Relaxed crystal structures

Pb3SnTe4 (P4/mmm), relaxed in r2SCAN:
{"group": "P4/mmm", "cell": {"a": 4.594, "c": 12.994}, "sites": [["Pb", "1a", 0, 0, 0], ["Pb", "2h", 0.5, 0.5, 0.251], ["Sn", "1b", 0, 0, 0.5], ["Te", "1c", 0.5, 0.5, 0], ["Te", "1d", 0.5, 0.5, 0.5], ["Te", "2g", 0, 0, 0.2535]]}

TlPb2SbTe4 (R-3m), relaxed in r2SCAN:
{"group": "R-3m", "cell": {"a": 4.535, "c": 47.169}, "sites": [["Tl", "3a", 0, 0, 0], ["Sb", "3b", 0, 0, 0.5], ["Pb", "6c", 0, 0, 0.2506], ["Te", "6c", 0, 0, 0.3803], ["Te", "6c", 0, 0, 0.1307]]}

TlPb2SbTe4 (Cmmm), relaxed in r2SCAN:
{"group": "Cmmm", "cell": {"a": 9.322, "b": 13.025, "c": 4.548}, "sites": [["Tl", "2a", 0, 0, 0], ["Sb", "2b", 0.5, 0, 0], ["Pb", "4f", 0.25, 0.25, 0.5], ["Te", "4i", 0, 0.2612, 0], ["Te", "4h", 0.2718, 0, 0.5]]}

Pb2Sn3Te5 (R-3m), relaxed in r2SCAN:
{"group": "R-3m", "cell": {"a": 4.551, "c": 55.846}, "sites": [["Sn", "3a", 0, 0, 0], ["Sn", "6c", 0, 0, 0.1992], ["Pb", "6c", 0, 0, 0.4003], ["Te", "6c", 0, 0, 0.3009], ["Te", "6c", 0, 0, 0.1017], ["Te", "3b", 0, 0, 0.5]]}

Pb2Sn3Te5 (R3m), relaxed in r2SCAN:
{"group": "R3m", "cell": {"a": 4.543, "c": 56.612}, "sites": [["Sn", "3a", 0, 0, 0], ["Sn", "3a", 0, 0, 0.1992], ["Sn", "3a", 0, 0, 0.8008], ["Pb", "3a", 0, 0, 0.4007], ["Pb", "3a", 0, 0, 0.6], ["Te", "3a", 0, 0, 0.2976], ["Te", "3a", 0, 0, 0.6958], ["Te", "3a", 0, 0, 0.0984], ["Te", "3a", 0, 0, 0.895], ["Te", "3a", 0, 0, 0.4966]]}
